Relaxed structures from a DFT study of the etch step (*O)2SiF2 + H2O(g) + H2O(g) → (*O)SiF2(OH) + *OH + H2O(g) (H2O breaking the Si-O back bond, with a second H2O as the proton's relay; once the site has reacted with 1 HF) on amorphous SiO2 with 4.1 OH per nm²

They can include metastable forms, forms that only their symmetry keeps from distorting, and reference structures, such as a clean host or a free molecule. Many lattices were held, and may come from another functional. Learned potentials proposed many of the starting structures, and made any amorphous part.

A slab (2 F, 16 H, 61 O and 29 Si atoms), relaxed in r2SCAN+rVV10 with the first 34 atoms held:
108
Lattice="12.0481 0 0 -0.1842 12.0409 0 0 0 25" pbc="T T F"
H 6.495 8.504 6
H 1.397 2.37 6.221
H 5.891 4.253 6.189
H 11.44 11.547 6.235
O 0.269 11.591 6.618
O 0.771 2.226 6.933
O 8.161 3.645 7.092
H 10.633 4.226 7.212
Si 6.606 3.958 7.436
Si 6.571 8.685 7.449
Si 0.771 0.764 7.654
O 7.192 10.182 7.744
H 2.94 4.14 7.884
Si 9.444 3.98 8.027
O 5.941 2.668 8.148
O 7.549 7.546 8.092
O 5.076 8.57 8.086
O 2.237 0.405 8.21
O 6.488 5.182 8.481
O 9.145 0.083 8.704
O 11.695 0.874 8.784
O 9.067 5.368 8.81
O 3.884 10.753 8.875
O 9.703 2.679 8.951
Si 7.654 6.183 8.968
Si 7.948 10.878 9.001
Si 3.326 0.06 9.347
Si 10.2 1.178 9.301
Si 4.285 9.267 9.312
O 8.806 9.659 9.647
O 2.968 8.441 9.835
O 6.863 11.426 10.101
O 5.329 9.28 10.562
O 2.308 11.819 10.685
Si 2.958 4.265 9.354
O 2.979 5.863 9.497
Si 5.35 2.512 9.636
O 4.481 1.148 9.664
O 4.33 3.702 10.011
O 1.732 3.565 10.187
O 7.368 6.455 10.542
O 6.642 2.646 10.591
Si 2.866 7.021 10.59
O 10.25 1.014 10.899
Si 9.279 9.544 11.202
O 1.453 6.788 11.347
O 10.835 9.888 11.39
O 4.168 7.036 11.572
Si 1.297 3.238 11.73
Si 7.152 11.556 11.717
O 11.741 3.024 11.785
O 8.988 8.069 11.787
Si 7.544 2.579 11.931
O 9.08 3.13 11.882
Si 4.98 8.415 11.918
Si 10.395 2.157 12.044
Si 7.68 7.136 11.97
O 8.423 10.625 12.045
Si 2.061 0.268 12.156
O 7.68 1.006 12.213
O 2.071 1.897 12.259
O 0.375 11.779 12.339
O 6.423 8.018 12.507
O 1.689 4.522 12.665
Si 11.646 10.409 12.689
Si 1.218 6.077 12.791
O 5.988 11.129 12.765
O 3.995 9.249 12.88
O 6.759 3.365 13.117
O 7.957 6.044 13.14
O 0.623 9.216 13.063
H 7.086 4.265 13.284
O 11.73 6.147 13.333
O 2.823 11.633 13.291
O 10.434 1.429 13.467
O 2.041 7.044 13.825
O 10.663 10.814 13.908
H 5.101 2.923 13.959
Si 3.446 10.293 13.989
Si 1.306 8.43 14.314
Si 6.139 11.138 14.41
Si 10.525 0.232 14.571
H 4.101 1.903 14.558
Si 8.231 6.348 14.747
O 4.58 2.716 14.757
Si 11.288 6.604 14.847
O 9.725 6.967 14.851
O 2.377 9.48 14.915
O 7.194 10.006 14.917
O 4.658 10.76 14.939
O 6.719 0.553 14.97
H 8.061 10.404 15.124
H 7.109 8.257 15.214
O 9.104 0.073 15.311
O 0.109 7.923 15.293
H 8.829 4.279 15.442
O 7.13 7.297 15.4
O 8.1 4.913 15.505
O 11.776 0.541 15.559
F 8.998 2.428 15.663
H 5.845 2.53 15.721
O 11.593 5.346 15.83
Si 7.944 1.187 15.88
H 11.765 1.375 16.035
H 7.065 3.49 16.116
O 6.719 2.581 16.227
H 11.904 5.535 16.718
F 7.914 0.741 17.399

A slab (2 F, 16 H, 61 O and 29 Si atoms), relaxed in r2SCAN+rVV10 with the first 34 atoms held:
108
Lattice="12.0481 0 0 -0.1842 12.0409 0 0 0 25" pbc="T T F"
H 6.495 8.504 6
H 1.397 2.37 6.221
H 5.891 4.253 6.189
H 11.44 11.547 6.235
O 0.269 11.591 6.618
O 0.771 2.226 6.933
O 8.161 3.645 7.092
H 10.633 4.226 7.212
Si 6.606 3.958 7.436
Si 6.571 8.685 7.449
Si 0.771 0.764 7.654
O 7.192 10.182 7.744
H 2.94 4.14 7.884
Si 9.444 3.98 8.027
O 5.941 2.668 8.148
O 7.549 7.546 8.092
O 5.076 8.57 8.086
O 2.237 0.405 8.21
O 6.488 5.182 8.481
O 9.145 0.083 8.704
O 11.695 0.874 8.784
O 9.067 5.368 8.81
O 3.884 10.753 8.875
O 9.703 2.679 8.951
Si 7.654 6.183 8.968
Si 7.948 10.878 9.001
Si 3.326 0.06 9.347
Si 10.2 1.178 9.301
Si 4.285 9.267 9.312
O 8.806 9.659 9.647
O 2.968 8.441 9.835
O 6.863 11.426 10.101
O 5.329 9.28 10.562
O 2.308 11.819 10.685
Si 2.971 4.259 9.352
O 2.968 5.86 9.476
Si 5.354 2.506 9.632
O 4.476 1.15 9.662
O 4.346 3.707 10.011
O 1.751 3.558 10.19
O 6.676 2.603 10.542
O 7.376 6.454 10.546
Si 2.866 7.012 10.574
O 10.25 1.015 10.903
Si 9.28 9.561 11.202
O 1.458 6.777 11.345
O 10.844 9.875 11.393
O 4.178 7.008 11.54
Si 1.302 3.227 11.725
Si 7.15 11.571 11.724
O 11.74 3.047 11.758
O 8.965 8.096 11.798
Si 7.531 2.6 11.912
O 9.078 3.118 11.887
Si 4.971 8.394 11.9
Si 10.406 2.169 12.037
Si 7.675 7.14 11.975
O 8.457 10.679 12.031
Si 2.084 0.256 12.168
O 7.605 1.027 12.261
O 2.048 1.883 12.266
O 0.404 11.743 12.361
O 6.403 7.999 12.517
O 1.698 4.509 12.672
Si 11.651 10.388 12.697
Si 1.241 6.069 12.79
O 3.949 9.213 12.834
O 6.02 11.06 12.778
O 6.713 3.528 12.956
O 0.585 9.165 13.096
H 7.168 4.346 13.217
O 7.979 6.061 13.157
O 2.846 11.601 13.287
O 11.77 6.141 13.374
O 10.494 1.462 13.472
O 2.081 7.027 13.817
H 5.437 2.78 13.919
O 10.662 10.83 13.9
Si 3.447 10.253 13.966
O 4.864 2.047 14.23
Si 1.332 8.402 14.323
Si 6.147 11.018 14.421
Si 10.556 0.254 14.559
Si 8.33 6.415 14.735
O 9.755 7.202 14.74
Si 11.263 6.67 14.844
H 5.953 1.138 14.858
H 4.263 2.425 14.88
O 2.378 9.469 14.911
O 7.261 9.954 14.925
O 4.682 10.591 14.932
O 6.645 0.425 15.09
H 8.123 10.367 15.104
O 9.088 0.142 15.232
H 7.114 8.216 15.274
O 7.168 7.254 15.435
O 0.194 7.87 15.351
O 8.529 4.99 15.497
O 11.732 0.549 15.631
O 7.466 2.56 15.594
H 7.89 3.429 15.708
H 9.41 4.873 15.892
O 11.219 5.44 15.917
Si 8.208 1.227 16.127
H -0.022 5.063 16.274
H 11.445 1.101 16.368
F 9.521 1.955 16.819
F 7.62 0.514 17.414

A slab (2 F, 16 H, 61 O and 29 Si atoms), relaxed in r2SCAN+rVV10 with the first 34 atoms held:
108
Lattice="12.0481 0 0 -0.1842 12.0409 0 0 0 25" pbc="T T F"
H 6.495 8.504 6
H 1.397 2.37 6.221
H 5.891 4.253 6.189
H 11.44 11.547 6.235
O 0.269 11.591 6.618
O 0.771 2.226 6.933
O 8.161 3.645 7.092
H 10.633 4.226 7.212
Si 6.606 3.958 7.436
Si 6.571 8.685 7.449
Si 0.771 0.764 7.654
O 7.192 10.182 7.744
H 2.94 4.14 7.884
Si 9.444 3.98 8.027
O 5.941 2.668 8.148
O 7.549 7.546 8.092
O 5.076 8.57 8.086
O 2.237 0.405 8.21
O 6.488 5.182 8.481
O 9.145 0.083 8.704
O 11.695 0.874 8.784
O 9.067 5.368 8.81
O 3.884 10.753 8.875
O 9.703 2.679 8.951
Si 7.654 6.183 8.968
Si 7.948 10.878 9.001
Si 3.326 0.06 9.347
Si 10.2 1.178 9.301
Si 4.285 9.267 9.312
O 8.806 9.659 9.647
O 2.968 8.441 9.835
O 6.863 11.426 10.101
O 5.329 9.28 10.562
O 2.308 11.819 10.685
Si 2.964 4.263 9.351
O 2.961 5.863 9.474
Si 5.351 2.512 9.635
O 4.476 1.152 9.66
O 4.339 3.711 10.008
O 1.744 3.566 10.195
O 7.373 6.452 10.546
O 6.656 2.631 10.569
Si 2.868 7.013 10.575
O 10.26 1.017 10.903
Si 9.278 9.56 11.202
O 1.463 6.78 11.353
O 10.843 9.874 11.391
O 4.183 7.007 11.538
Si 1.305 3.231 11.732
Si 7.144 11.564 11.723
O 11.743 3.05 11.775
O 8.966 8.092 11.793
Si 7.534 2.594 11.926
O 9.079 3.121 11.87
Si 4.969 8.398 11.901
Si 10.403 2.174 12.033
Si 7.67 7.144 11.971
O 8.454 10.673 12.03
Si 2.089 0.257 12.17
O 7.616 1.021 12.246
O 2.051 1.884 12.262
O 0.407 11.744 12.367
O 6.403 8.003 12.516
O 1.701 4.512 12.681
Si 11.651 10.388 12.692
Si 1.248 6.073 12.798
O 3.938 9.208 12.832
O 6.008 11.055 12.765
O 6.767 3.496 13.033
O 0.582 9.166 13.096
H 7.184 4.361 13.196
O 7.97 6.064 13.157
O 2.858 11.605 13.283
O 11.775 6.146 13.383
O 10.462 1.47 13.474
O 2.085 7.034 13.826
O 10.652 10.84 13.892
H 5.432 2.882 14.032
Si 3.459 10.259 13.967
Si 1.34 8.414 14.323
O 4.851 2.204 14.43
Si 6.152 11.058 14.416
Si 10.667 0.277 14.555
Si 8.327 6.448 14.725
O 9.755 7.23 14.717
Si 11.262 6.697 14.839
H 6.03 1.168 14.922
O 2.378 9.485 14.912
O 7.288 9.992 14.899
O 4.698 10.579 14.93
O 6.691 0.435 15.06
H 4.387 2.633 15.155
H 7.132 8.267 15.249
H 8.124 10.407 15.16
O 11.991 0.565 15.446
O 7.175 7.303 15.42
O 0.196 7.888 15.354
O 9.321 0.223 15.461
O 8.546 5.036 15.513
O 7.767 2.543 15.82
H 8.08 3.466 15.763
H 9.431 4.975 15.919
O 11.201 5.48 15.931
H 11.859 1.071 16.253
H -0.048 5.141 16.339
Si 8.613 1.335 16.424
F 9.897 2.005 17.137
F 7.871 0.564 17.575

A slab (2 F, 16 H, 61 O and 29 Si atoms), relaxed in r2SCAN+rVV10 with the first 34 atoms held:
108
Lattice="12.0481 0 0 -0.1842 12.0409 0 0 0 25" pbc="T T F"
H 6.495 8.504 6
H 1.397 2.37 6.221
H 5.891 4.253 6.189
H 11.44 11.547 6.235
O 0.269 11.591 6.618
O 0.771 2.226 6.933
O 8.161 3.645 7.092
H 10.633 4.226 7.212
Si 6.606 3.958 7.436
Si 6.571 8.685 7.449
Si 0.771 0.764 7.654
O 7.192 10.182 7.744
H 2.94 4.14 7.884
Si 9.444 3.98 8.027
O 5.941 2.668 8.148
O 7.549 7.546 8.092
O 5.076 8.57 8.086
O 2.237 0.405 8.21
O 6.488 5.182 8.481
O 9.145 0.083 8.704
O 11.695 0.874 8.784
O 9.067 5.368 8.81
O 3.884 10.753 8.875
O 9.703 2.679 8.951
Si 7.654 6.183 8.968
Si 7.948 10.878 9.001
Si 3.326 0.06 9.347
Si 10.2 1.178 9.301
Si 4.285 9.267 9.312
O 8.806 9.659 9.647
O 2.968 8.441 9.835
O 6.863 11.426 10.101
O 5.329 9.28 10.562
O 2.308 11.819 10.685
Si 2.954 4.257 9.344
O 2.961 5.856 9.481
Si 5.349 2.514 9.644
O 4.478 1.148 9.658
O 4.323 3.703 10.004
O 1.723 3.536 10.156
O 7.361 6.466 10.529
O 6.607 2.633 10.638
Si 2.863 7.014 10.572
O 10.26 1.035 10.904
Si 9.254 9.541 11.208
O 1.437 6.793 11.312
O 10.785 9.952 11.446
O 4.167 7.017 11.549
Si 1.286 3.226 11.697
Si 7.132 11.569 11.711
O 11.727 3.05 11.777
O 9.003 8.06 11.773
O 9.041 3.155 11.881
Si 4.987 8.387 11.908
Si 10.361 2.204 12.03
Si 7.508 2.575 11.986
Si 7.699 7.115 11.961
O 8.337 10.552 12.087
Si 2.066 0.255 12.161
O 7.757 0.986 12.186
O 2.048 1.889 12.265
O 0.374 11.783 12.359
O 6.431 7.986 12.502
O 1.723 4.517 12.614
Si 1.21 6.066 12.744
Si 11.614 10.443 12.742
O 5.931 11.199 12.744
O 4.006 9.213 12.885
O 8.054 6.033 13.088
O 0.522 9.205 13.136
O 6.682 3.26 13.17
O 11.733 6.084 13.302
O 2.799 11.573 13.286
O 10.387 1.511 13.48
O 2.027 7.029 13.783
H 7.166 3.685 13.903
Si 3.411 10.236 13.991
O 10.666 10.936 13.97
H 7.965 9.914 14.237
Si 1.25 8.371 14.336
Si 6.081 11.068 14.37
Si 10.655 0.385 14.609
H 2.074 3.339 14.58
Si 8.262 6.139 14.698
O 7.156 9.9 14.768
Si 11.331 6.407 14.873
O 2.34 9.422 14.911
O 4.63 10.69 14.949
O 9.756 6.699 14.985
O 6.744 0.418 15.06
H 1.06 2.347 15.203
O 8.082 4.587 15.178
O 1.435 3.241 15.294
O 0.091 7.78 15.306
H 7.113 8 15.317
O 11.918 0.829 15.519
O 7.167 7.041 15.451
O 9.346 0.286 15.558
H 0.392 4.521 15.553
O 11.711 5.146 15.807
Si 7.912 0.643 16.138
H 7.778 4.402 16.071
H 11.611 1.473 16.213
F 7.892 2.164 16.592
H 11.027 3.664 16.717
O 10.835 2.765 17.045
H 9.874 2.714 17.082
F 7.459 11.854 17.441

A slab (2 F, 16 H, 61 O and 29 Si atoms), relaxed in r2SCAN+rVV10 with the first 34 atoms held:
108
Lattice="12.0481 0 0 -0.1842 12.0409 0 0 0 25" pbc="T T F"
H 6.495 8.504 6
H 1.397 2.37 6.221
H 5.891 4.253 6.189
H 11.44 11.547 6.235
O 0.269 11.591 6.618
O 0.771 2.226 6.933
O 8.161 3.645 7.092
H 10.633 4.226 7.212
Si 6.606 3.958 7.436
Si 6.571 8.685 7.449
Si 0.771 0.764 7.654
O 7.192 10.182 7.744
H 2.94 4.14 7.884
Si 9.444 3.98 8.027
O 5.941 2.668 8.148
O 7.549 7.546 8.092
O 5.076 8.57 8.086
O 2.237 0.405 8.21
O 6.488 5.182 8.481
O 9.145 0.083 8.704
O 11.695 0.874 8.784
O 9.067 5.368 8.81
O 3.884 10.753 8.875
O 9.703 2.679 8.951
Si 7.654 6.183 8.968
Si 7.948 10.878 9.001
Si 3.326 0.06 9.347
Si 10.2 1.178 9.301
Si 4.285 9.267 9.312
O 8.806 9.659 9.647
O 2.968 8.441 9.835
O 6.863 11.426 10.101
O 5.329 9.28 10.562
O 2.308 11.819 10.685
Si 2.944 4.261 9.345
O 2.966 5.86 9.483
Si 5.342 2.518 9.643
O 4.48 1.149 9.656
O 4.312 3.703 10.006
O 1.711 3.555 10.161
O 7.355 6.465 10.527
Si 2.859 7.018 10.574
O 6.581 2.654 10.665
O 10.257 1.047 10.906
Si 9.271 9.531 11.198
O 1.431 6.799 11.308
O 10.814 9.908 11.408
O 4.159 7.021 11.56
Si 1.27 3.234 11.702
Si 7.15 11.551 11.71
O 11.708 3.081 11.773
O 9.004 8.054 11.767
O 9.023 3.154 11.899
Si 4.988 8.392 11.911
Si 10.357 2.215 12.035
Si 7.499 2.562 11.996
Si 7.698 7.115 11.958
O 8.375 10.561 12.071
Si 2.056 0.256 12.16
O 7.748 0.979 12.178
O 2.014 1.886 12.245
O 0.369 11.763 12.335
O 6.428 7.981 12.501
O 1.708 4.529 12.619
Si 1.199 6.081 12.744
Si 11.618 10.418 12.714
O 5.973 11.157 12.758
O 4.017 9.225 12.889
O 8.051 6.027 13.076
O 0.547 9.203 13.126
O 6.688 3.218 13.226
O 11.725 6.112 13.3
O 2.808 11.588 13.284
O 10.408 1.526 13.487
H 3.747 4.207 13.568
O 2.034 7.031 13.782
H 7.222 3.647 13.933
O 10.622 10.9 13.907
H 4.839 3.221 13.985
Si 3.433 10.259 13.992
O 3.943 3.519 14.213
Si 1.271 8.383 14.335
H 8.021 9.836 14.374
Si 6.142 11.017 14.383
Si 10.756 0.363 14.563
Si 8.294 6.104 14.684
O 7.148 9.792 14.788
Si 11.334 6.435 14.875
O 2.365 9.433 14.909
O 4.663 10.716 14.945
O 6.91 0.34 15.042
H 2.371 3.124 14.955
O 9.758 6.739 14.977
O 8.182 4.526 15.075
O 0.106 0.651 15.295
H 0.541 1.527 15.268
O 0.107 7.802 15.306
H 7.09 7.9 15.342
O 1.52 3.059 15.451
O 7.169 6.942 15.467
O 9.524 0.302 15.617
H 0.334 4.533 15.585
O 11.69 5.18 15.816
H 8.262 4.197 15.974
Si 8.059 0.649 16.128
H 1.797 2.988 16.373
F 7.96 2.183 16.496
F 7.591 11.899 17.454

A slab (2 F, 16 H, 61 O and 29 Si atoms), relaxed in r2SCAN+rVV10 with the first 34 atoms held:
108
Lattice="12.0481 0 0 -0.1842 12.0409 0 0 0 25" pbc="T T F"
H 6.495 8.504 6
H 1.397 2.37 6.221
H 5.891 4.253 6.189
H 11.44 11.547 6.235
O 0.269 11.591 6.618
O 0.771 2.226 6.933
O 8.161 3.645 7.092
H 10.633 4.226 7.212
Si 6.606 3.958 7.436
Si 6.571 8.685 7.449
Si 0.771 0.764 7.654
O 7.192 10.182 7.744
H 2.94 4.14 7.884
Si 9.444 3.98 8.027
O 5.941 2.668 8.148
O 7.549 7.546 8.092
O 5.076 8.57 8.086
O 2.237 0.405 8.21
O 6.488 5.182 8.481
O 9.145 0.083 8.704
O 11.695 0.874 8.784
O 9.067 5.368 8.81
O 3.884 10.753 8.875
O 9.703 2.679 8.951
Si 7.654 6.183 8.968
Si 7.948 10.878 9.001
Si 3.326 0.06 9.347
Si 10.2 1.178 9.301
Si 4.285 9.267 9.312
O 8.806 9.659 9.647
O 2.968 8.441 9.835
O 6.863 11.426 10.101
O 5.329 9.28 10.562
O 2.308 11.819 10.685
Si 2.945 4.265 9.35
O 2.959 5.864 9.488
Si 5.347 2.52 9.648
O 4.481 1.15 9.659
O 4.319 3.709 9.999
O 1.72 3.565 10.185
O 7.356 6.481 10.522
Si 2.862 7.018 10.585
O 6.588 2.658 10.672
O 10.257 1.025 10.904
Si 9.279 9.535 11.192
O 1.45 6.796 11.348
O 10.827 9.913 11.369
O 4.17 7.024 11.559
Si 1.291 3.236 11.729
Si 7.153 11.552 11.709
O 11.732 3.035 11.794
O 9.013 8.063 11.77
O 9.056 3.131 11.9
Si 4.993 8.392 11.909
Si 10.379 2.179 12.045
Si 7.521 2.568 11.997
Si 7.704 7.124 11.953
O 8.388 10.57 12.07
Si 2.067 0.27 12.158
O 7.734 0.979 12.19
O 2.06 1.894 12.251
O 0.375 11.782 12.339
O 6.439 7.999 12.5
O 1.691 4.523 12.66
Si 11.645 10.411 12.667
Si 1.208 6.073 12.783
O 5.976 11.144 12.755
O 4.016 9.221 12.893
O 8.045 6.027 13.06
O 0.604 9.211 13.052
O 6.766 3.251 13.243
O 11.731 6.133 13.34
O 2.816 11.596 13.28
O 10.416 1.459 13.487
O 2.03 7.036 13.828
H 7.336 3.713 13.913
O 10.642 10.832 13.879
Si 3.431 10.265 13.981
Si 1.27 8.411 14.307
H 7.997 9.808 14.329
H 5.37 2.886 14.445
Si 6.132 11.009 14.379
Si 10.706 0.283 14.549
Si 8.257 6.102 14.677
O 7.147 9.797 14.792
Si 11.285 6.532 14.881
O 9.707 6.799 14.931
O 2.346 9.468 14.907
O 4.652 10.716 14.946
O 6.855 0.341 15.058
O 8.153 4.565 15.158
O 0.027 0.686 15.313
O 4.833 2.791 15.255
O 0.066 7.908 15.271
H 7.047 7.916 15.3
O 7.11 6.957 15.434
H 4.939 1.865 15.497
O 9.464 0.165 15.579
O 11.608 5.343 15.926
H 7.546 4.421 15.954
H 0.313 0.151 16.057
Si 8.034 0.601 16.135
H 0.464 5.062 16.08
H 5.649 3.867 16.428
F 8.004 2.121 16.507
H 5.959 5.342 16.807
O 6.27 4.437 16.935
F 7.553 11.827 17.445

A slab (2 F, 14 H, 60 O and 29 Si atoms), relaxed in r2SCAN+rVV10 with the first 34 atoms held:
105
Lattice="12.0481 0 0 -0.1842 12.0409 0 0 0 25" pbc="T T F"
H 6.495 8.504 6
H 1.397 2.37 6.221
H 5.891 4.253 6.189
H 11.44 11.547 6.235
O 0.269 11.591 6.618
O 0.771 2.226 6.933
O 8.161 3.645 7.092
H 10.633 4.226 7.212
Si 6.606 3.958 7.436
Si 6.571 8.685 7.449
Si 0.771 0.764 7.654
O 7.192 10.182 7.744
H 2.94 4.14 7.884
Si 9.444 3.98 8.027
O 5.941 2.668 8.148
O 7.549 7.546 8.092
O 5.076 8.57 8.086
O 2.237 0.405 8.21
O 6.488 5.182 8.481
O 9.145 0.083 8.704
O 11.695 0.874 8.784
O 9.067 5.368 8.81
O 3.884 10.753 8.875
O 9.703 2.679 8.951
Si 7.654 6.183 8.968
Si 7.948 10.878 9.001
Si 3.326 0.06 9.347
Si 10.2 1.178 9.301
Si 4.285 9.267 9.312
O 8.806 9.659 9.647
O 2.968 8.441 9.835
O 6.863 11.426 10.101
O 5.329 9.28 10.562
O 2.308 11.819 10.685
Si 2.956 4.268 9.348
O 2.975 5.866 9.489
Si 5.35 2.517 9.649
O 4.481 1.15 9.66
O 4.327 3.709 10.001
O 1.729 3.57 10.179
O 7.33 6.47 10.523
Si 2.871 7.019 10.586
O 6.586 2.655 10.687
O 10.271 1.043 10.905
Si 9.252 9.512 11.203
O 1.454 6.789 11.342
O 10.796 9.898 11.406
O 4.173 7.032 11.566
Si 1.293 3.243 11.72
O 9.005 8.023 11.75
Si 7.139 11.529 11.712
O 11.729 3.076 11.774
O 9.053 3.15 11.898
Si 4.986 8.409 11.919
Si 10.388 2.206 12.033
Si 7.542 2.534 11.989
Si 7.674 7.123 11.952
O 8.344 10.525 12.072
Si 2.047 0.264 12.152
O 7.793 0.953 12.161
O 2.034 1.889 12.248
O 0.356 11.768 12.312
O 6.434 8.024 12.51
O 1.709 4.519 12.66
Si 11.626 10.408 12.686
O 5.922 11.22 12.741
Si 1.226 6.07 12.78
O 3.995 9.233 12.886
O 7.976 6.017 13.072
O 0.57 9.201 13.089
O 6.775 3.079 13.309
O 11.749 6.113 13.344
O 2.779 11.594 13.283
O 10.442 1.507 13.484
O 2.044 7.038 13.819
H 7.272 3.647 13.938
O 10.662 10.881 13.915
Si 3.423 10.273 13.985
H 6.405 1.611 14.28
Si 1.278 8.401 14.32
Si 6.026 11.341 14.386
Si 10.791 0.345 14.544
Si 8.255 6.171 14.671
O 6.394 0.836 14.881
Si 11.284 6.523 14.871
O 9.715 6.844 14.889
O 2.344 9.465 14.913
O 4.624 10.754 14.939
O 7.196 10.406 15.004
O 0.147 0.781 15.233
O 8.151 4.625 15.167
H 8.06 10.818 15.151
O 0.098 7.86 15.3
H 7.15 8.026 15.309
O 7.145 7.066 15.418
O 9.587 0.276 15.646
H 8.752 4.249 15.823
H 0.513 0.233 15.931
O 11.483 5.3 15.911
H 0.296 4.908 16.066
H 7.03 1.116 16.475
F 9.681 2.696 16.563
Si 9.187 1.219 16.906
O 7.636 1.179 17.245
F 10.023 0.786 18.163

A slab (2 F, 14 H, 60 O and 29 Si atoms), relaxed in r2SCAN+rVV10 with the first 34 atoms held:
105
Lattice="12.0481 0 0 -0.1842 12.0409 0 0 0 25" pbc="T T F"
H 6.495 8.504 6
H 1.397 2.37 6.221
H 5.891 4.253 6.189
H 11.44 11.547 6.235
O 0.269 11.591 6.618
O 0.771 2.226 6.933
O 8.161 3.645 7.092
H 10.633 4.226 7.212
Si 6.606 3.958 7.436
Si 6.571 8.685 7.449
Si 0.771 0.764 7.654
O 7.192 10.182 7.744
H 2.94 4.14 7.884
Si 9.444 3.98 8.027
O 5.941 2.668 8.148
O 7.549 7.546 8.092
O 5.076 8.57 8.086
O 2.237 0.405 8.21
O 6.488 5.182 8.481
O 9.145 0.083 8.704
O 11.695 0.874 8.784
O 9.067 5.368 8.81
O 3.884 10.753 8.875
O 9.703 2.679 8.951
Si 7.654 6.183 8.968
Si 7.948 10.878 9.001
Si 3.326 0.06 9.347
Si 10.2 1.178 9.301
Si 4.285 9.267 9.312
O 8.806 9.659 9.647
O 2.968 8.441 9.835
O 6.863 11.426 10.101
O 5.329 9.28 10.562
O 2.308 11.819 10.685
Si 2.961 4.263 9.353
O 2.977 5.862 9.486
Si 5.349 2.512 9.633
O 4.481 1.148 9.663
O 4.336 3.705 10.011
O 1.741 3.553 10.188
O 7.36 6.452 10.542
O 6.652 2.638 10.574
Si 2.866 7.016 10.584
O 10.257 1.005 10.903
Si 9.273 9.547 11.204
O 1.458 6.771 11.345
O 10.836 9.867 11.389
O 4.175 7.026 11.557
Si 1.312 3.226 11.732
Si 7.15 11.572 11.718
O 11.754 3.009 11.798
O 9.098 3.127 11.844
O 8.971 8.075 11.784
Si 7.556 2.596 11.908
Si 4.97 8.412 11.912
Si 10.401 2.155 12.041
Si 7.663 7.146 11.966
O 8.427 10.643 12.041
Si 2.07 0.254 12.162
O 7.663 1.027 12.232
O 2.067 1.881 12.27
O 0.382 11.755 12.327
O 6.415 8.034 12.507
O 1.706 4.507 12.666
Si 11.665 10.376 12.679
Si 1.236 6.065 12.794
O 5.982 11.149 12.766
O 3.976 9.238 12.867
O 6.822 3.508 13.042
H 7.195 4.417 13.077
O 7.925 6.052 13.143
O 0.623 9.179 13.075
O 11.76 6.133 13.349
O 2.817 11.601 13.293
O 10.398 1.453 13.493
O 2.079 7.028 13.812
O 10.688 10.818 13.894
Si 3.43 10.264 13.993
Si 1.317 8.388 14.326
Si 6.081 11.209 14.407
Si 10.703 0.253 14.553
H 6.348 3.308 14.604
Si 8.268 6.44 14.73
O 9.725 7.142 14.714
Si 11.242 6.613 14.841
O 6.472 0.698 14.909
O 2.37 9.456 14.924
O 4.653 10.695 14.945
O 7.25 10.251 14.983
H 7.181 8.365 15.216
H 8.085 10.714 15.21
O 0.148 7.857 15.313
O -0.004 0.625 15.383
H 0.304 1.534 15.4
O 7.152 7.402 15.357
O 9.415 0.008 15.517
O 8.411 5.048 15.542
O 6.287 3.241 15.591
H 7.634 4.503 15.764
O 11.339 5.385 15.888
Si 6.38 1.731 16.129
H 10.487 4.988 16.112
H 9.131 0.665 16.163
F 7.696 1.592 17.014
F 5.191 1.395 17.092

A slab (2 F, 14 H, 60 O and 29 Si atoms), relaxed in r2SCAN+rVV10 with the first 34 atoms held:
105
Lattice="12.0481 0 0 -0.1842 12.0409 0 0 0 25" pbc="T T F"
H 6.495 8.504 6
H 1.397 2.37 6.221
H 5.891 4.253 6.189
H 11.44 11.547 6.235
O 0.269 11.591 6.618
O 0.771 2.226 6.933
O 8.161 3.645 7.092
H 10.633 4.226 7.212
Si 6.606 3.958 7.436
Si 6.571 8.685 7.449
Si 0.771 0.764 7.654
O 7.192 10.182 7.744
H 2.94 4.14 7.884
Si 9.444 3.98 8.027
O 5.941 2.668 8.148
O 7.549 7.546 8.092
O 5.076 8.57 8.086
O 2.237 0.405 8.21
O 6.488 5.182 8.481
O 9.145 0.083 8.704
O 11.695 0.874 8.784
O 9.067 5.368 8.81
O 3.884 10.753 8.875
O 9.703 2.679 8.951
Si 7.654 6.183 8.968
Si 7.948 10.878 9.001
Si 3.326 0.06 9.347
Si 10.2 1.178 9.301
Si 4.285 9.267 9.312
O 8.806 9.659 9.647
O 2.968 8.441 9.835
O 6.863 11.426 10.101
O 5.329 9.28 10.562
O 2.308 11.819 10.685
Si 2.968 4.263 9.349
O 2.976 5.863 9.483
Si 5.356 2.511 9.644
O 4.479 1.151 9.66
O 4.341 3.709 10.006
O 1.744 3.561 10.181
O 7.366 6.447 10.546
O 6.633 2.633 10.621
Si 2.867 7.015 10.579
O 10.261 1.019 10.903
Si 9.26 9.537 11.204
O 1.453 6.783 11.338
O 10.815 9.885 11.393
O 4.173 7.023 11.557
Si 1.302 3.232 11.719
Si 7.14 11.558 11.716
O 11.74 3.051 11.757
O 8.99 8.057 11.783
O 9.075 3.137 11.862
Si 4.971 8.409 11.909
Si 10.397 2.187 12.025
Si 7.541 2.57 11.965
Si 7.672 7.14 11.968
O 8.383 10.59 12.056
Si 2.056 0.26 12.157
O 7.718 0.991 12.222
O 2.047 1.885 12.256
O 0.369 11.759 12.319
O 6.417 8.029 12.499
O 1.702 4.512 12.659
Si 11.638 10.396 12.681
O 5.935 11.168 12.736
Si 1.223 6.064 12.775
O 3.966 9.222 12.868
O 0.588 9.188 13.076
O 6.8 3.321 13.187
O 7.948 6.087 13.174
H 7.074 4.237 13.337
O 11.747 6.12 13.342
O 2.794 11.593 13.288
O 10.454 1.491 13.474
O 2.048 7.024 13.817
O 10.666 10.845 13.904
Si 3.419 10.26 13.98
Si 1.288 8.394 14.313
Si 6.021 11.313 14.374
Si 10.725 0.306 14.54
O 6.28 0.836 14.775
Si 8.195 6.478 14.757
Si 11.312 6.518 14.881
O 9.749 6.845 14.927
O 2.348 9.456 14.916
O 4.637 10.698 14.934
O 7.256 10.467 14.991
H 7.326 8.585 15.151
H 8.063 10.984 15.215
O 0.052 0.739 15.292
O 7.237 7.629 15.321
O 0.117 7.86 15.305
O 9.448 0.182 15.543
O 7.822 5.117 15.594
H 9.053 1.04 15.811
F 5.473 3.117 15.816
H 8.161 3.359 15.802
O 11.56 5.296 15.91
Si 6.467 1.901 15.951
O 7.991 2.427 16.05
H 0.33 0.218 16.05
H 0.404 4.999 16.098
H 7.022 5.2 16.125
F 6.12 1.186 17.313
